Relaxed surfaces of InSnPt4 (Amm2)

Miller indices refer to the conventional cell with roughly a = 4.0 Å, b = 4.0 Å, c = 12.6 Å. A slab's termination, or an adsorbate's site, needn't be the most stable one. Unless it was free, the lattice is the bulk crystal's, which may come from another functional.

A (001) slab (3 In, 12 Pt and 3 Sn atoms), relaxed in r2SCAN with the first 6 atoms held:
18
Lattice="3.9615 0 0 0 4.0216 0 0 0 31.3004" pbc="T T F"
Pt 1.981 2.011 13.524
Sn 0 0 13.722
Pt 1.981 0 15.654
Pt 0 2.011 15.676
In 0 0 17.643
Pt 1.981 2.011 17.777
Sn 1.981 0 7.175
Pt 0 2.011 7.385
Pt 0 0 9.291
Pt 1.981 2.011 9.361
In 1.981 0 11.269
Pt 0 2.011 11.455
Pt 0 2.011 19.854
Sn 1.981 0 20.099
Pt 0 0 22.029
Pt 1.981 2.011 21.977
Pt 0 2.011 23.923
In 1.981 0 24.231

A (102) slab (10 In, 40 Pt and 10 Sn atoms), relaxed in r2SCAN with the first 30 atoms held:
60
Lattice="7.7762 0 0 2.0181 7.6616 0 0 0 31.3308" pbc="T T F"
Pt 5.089 0.708 11.691
Pt 6.098 4.539 11.691
Pt 1.096 3.808 12.256
Pt 2.105 7.639 12.256
Pt 3.876 3.076 12.815
Pt 4.886 6.906 12.815
In 6.743 2.321 13.319
In 7.752 6.151 13.319
Pt 1.613 1.623 13.966
Pt 2.622 5.454 13.966
Sn 4.25 0.929 14.62
Sn 5.259 4.76 14.62
Pt 7.169 0.16 15.09
Pt 8.178 3.991 15.09
Pt 3.176 3.26 15.654
Pt 4.185 7.091 15.654
Pt 5.956 2.528 16.213
Pt 6.965 6.358 16.213
In 1.046 1.773 16.717
In 2.055 5.603 16.717
Pt 3.693 1.075 17.364
Pt 4.702 4.906 17.364
Sn 6.33 0.381 18.018
Sn 7.339 4.212 18.018
Pt 2.482 3.443 18.488
Pt 3.491 7.274 18.488
Pt 5.256 2.712 19.052
Pt 6.265 6.543 19.052
Pt 8.036 1.98 19.612
Pt 9.045 5.811 19.612
Pt 6.229 6.584 7.473
Sn 7.898 2.035 7.894
Sn 8.815 5.933 7.853
In 4.424 3.008 8.222
Pt 2.735 1.025 8.533
Pt 3.902 5.534 8.489
Pt 6.715 4.284 8.842
Pt 5.647 0.739 8.858
Pt 1.73 3.703 9.374
Pt 2.475 7.572 9.503
In 5.769 6.682 10.09
Pt 7.165 2.245 10.601
Pt 8.349 5.965 10.616
Sn 2.243 1.56 11.174
Sn 3.296 5.173 11.184
In 3.039 1.363 20.165
In 4.047 4.96 20.169
Pt 5.79 0.551 20.715
Pt 6.897 4.304 20.704
Sn 2.578 7.515 21.279
Pt 5.811 6.654 21.756
Pt 4.623 2.832 21.917
Pt 7.408 2.298 22.461
Pt 8.408 5.784 22.453
Pt 3.577 5.491 22.834
Pt 2.449 1.058 22.871
Sn 1.877 3.555 23.109
In 6.144 4.533 23.444
In 5.218 0.617 23.519
Pt 2.066 7.641 23.834

A (113) slab (5 In, 20 Pt and 5 Sn atoms), relaxed in r2SCAN with the first 6 atoms held:
30
Lattice="5.6451 0 0 -1.4751 7.635 0 0 0 23.9093" pbc="T T F"
In 4.255 0.784 11.867
Pt 1.433 0.895 11.941
Pt 2.823 3.427 11.932
Pt 1.39 5.982 11.939
Sn 0 3.591 12.042
Pt 4.213 6 11.951
In 3.989 3.798 6.775
Pt 1.148 4.012 7.226
Sn 0.047 6.628 7.233
Pt 2.627 1.451 7.283
Pt -0.202 1.49 7.355
Pt 2.928 6.357 7.368
In 1.314 2.33 9.498
Pt 4.101 2.521 9.557
Pt -1.448 7.502 9.589
Pt 1.37 7.525 9.588
Pt 0.094 4.94 9.674
Sn 2.901 5.069 9.676
Pt 0.023 1.821 14.235
In -0.058 6.893 14.225
Pt 1.376 4.445 14.291
Pt 4.183 4.429 14.266
Pt 2.782 6.942 14.261
Sn 2.839 2.027 14.406
Pt 2.833 0.306 16.537
Pt -0.232 5.474 16.512
Pt 1.43 2.862 16.586
Pt 4.255 2.864 16.553
In 2.621 5.315 16.739
Sn 0.016 0.506 16.904

A (104) slab (5 In, 20 Pt and 5 Sn atoms), relaxed in r2SCAN with the first 10 atoms held:
30
Lattice="3.9615 0 0 -1.9807 10.2502 0 0 0 26.3858" pbc="T T F"
Pt 1.981 6.903 11.312
Pt 1.981 4.004 11.737
Pt 1.981 1.111 12.156
Sn 0 8.358 12.714
Pt 0 5.569 13.001
In 0 2.772 13.297
Pt 1.981 10.059 13.805
Pt 1.981 7.16 14.23
Pt 1.981 4.267 14.649
Sn 1.981 1.264 15.207
Sn 0 2.026 7.746
Pt 0 4.95 7.68
In 1.981 6.795 7.81
Pt 1.981 9.457 8.188
Pt 1.981 3.537 8.915
Pt 1.981 0.749 9.192
Pt 0 8.001 9.459
Sn 0 5.29 10.253
Pt 0 2.328 10.546
In 1.981 9.78 10.834
Pt 0 8.769 15.433
In 0 5.729 15.968
Pt 0 2.895 16.092
Pt 0 0.065 16.787
Pt 1.981 7.538 16.986
Pt 1.981 1.746 17.853
In 0 9.217 18.317
Pt 0 6.509 18.593
Pt 0 3.435 18.673
Sn 1.981 4.967 19.233
